Relaxed structures: Pnnm CuSe2(101) on Fm-3m ZrN(100)

1 cell of CuSe2(101) on 4 of ZrN(100), with [10-1] along [011]; the film is strained by +4.5% and +3.7% in the plane and −4.5% along its normal. The learned potential PET-MAD placed the film on the substrate, for up to three pairs of terminations. DFT then relaxed up to 6 Å on each side of the interface, with the rest of the substrate held and the rest of the film rigid, and the same atoms of each slab alone.

The interface (8 Cu, 24 N, 16 Se and 24 Zr atoms), relaxed in r2SCAN+rVV10:
72
Lattice="6.4773 0 0 0 6.4773 0 0 0 38.4" pbc="T T F"
N 0.004 0.001 7.306
N 3.243 0.001 7.306
N 0.004 3.24 7.306
N 3.243 3.24 7.306
Zr 1.621 1.62 7.509
Zr 4.859 1.62 7.509
Zr 1.621 4.858 7.509
Zr 4.859 4.858 7.509
N 1.621 1.619 9.661
N 4.86 1.619 9.661
Zr -0.001 3.237 9.694
Zr 3.238 3.237 9.694
N 1.621 4.857 9.661
N 4.86 4.857 9.661
Zr -0.001 6.476 9.694
Zr 3.238 6.476 9.694
N 0 0 11.97
N 3.239 0 11.97
Zr 1.619 1.619 11.97
Zr 4.858 1.619 11.97
N 0 3.239 11.97
N 3.239 3.239 11.97
Zr 1.619 4.858 11.97
Zr 4.858 4.858 11.97
Zr 0 0 14.26
Zr 3.239 0 14.26
N 1.619 1.619 14.26
N 4.858 1.619 14.26
Zr 0 3.239 14.26
Zr 3.239 3.239 14.26
N 1.619 4.858 14.26
N 4.858 4.858 14.26
N 3.257 0.001 16.622
Zr 1.633 1.616 16.597
Zr 4.873 1.627 16.593
N 0.011 3.237 16.627
N 3.25 3.241 16.627
Zr 1.635 4.85 16.593
Zr 4.872 4.862 16.597
N 0.018 6.476 16.622
N 1.649 1.569 18.712
N 4.871 1.635 18.708
N 1.632 4.842 18.708
N 4.887 4.909 18.712
Zr 3.328 0.032 19.147
Zr 0.09 6.445 19.148
Zr 6.446 3.21 19.168
Zr 3.207 3.268 19.169
Se 1.45 2.952 21.324
Se 4.689 3.526 21.324
Se 5.403 0.355 21.468
Se 2.164 6.122 21.468
Cu 3.389 1.618 21.886
Cu 0.15 4.859 21.888
Se 3.509 2.308 24.254
Se 0.269 4.171 24.257
Cu 5.817 1.558 24.899
Cu 2.579 4.925 24.896
Se 1.882 0.897 25.264
Se 5.122 5.583 25.27
Se 5.808 2.348 27.197
Se 2.57 4.127 27.189
Cu 1.813 1.699 27.779
Cu 5.054 4.777 27.79
Se 4.238 0.86 28.106
Se 1.008 5.616 28.108
Se 1.617 2.335 30.216
Se 4.858 4.136 30.219
Cu 4.142 1.382 30.433
Cu 0.893 5.073 30.427
Se 0.024 0.849 31.146
Se 3.265 5.617 31.151

The strained slab of Pnnm CuSe2(101) alone (8 Cu and 16 Se atoms), relaxed in r2SCAN+rVV10:
24
Lattice="6.4773 0 0 0 6.4773 0 0 0 23.04" pbc="T T F"
Se 1.387 2.4 6.653
Se 4.625 4.076 6.651
Cu 3.738 1.822 7.339
Cu 0.497 4.652 7.341
Se 6.292 0.89 7.59
Se 3.055 5.587 7.589
Se 3.68 2.365 9.672
Se 0.442 4.11 9.673
Cu 6.13 1.557 10.012
Cu 2.895 4.92 10.01
Se 2.099 0.923 10.624
Se 5.341 5.553 10.63
Se 5.908 2.347 12.422
Se 2.67 4.126 12.414
Cu 1.913 1.698 13.004
Cu 5.154 4.776 13.014
Se 4.338 0.859 13.331
Se 1.108 5.615 13.333
Se 1.717 2.333 15.441
Se 4.958 4.135 15.444
Cu 4.242 1.381 15.658
Cu 0.993 5.072 15.652
Se 0.123 0.848 16.371
Se 3.365 5.616 16.376
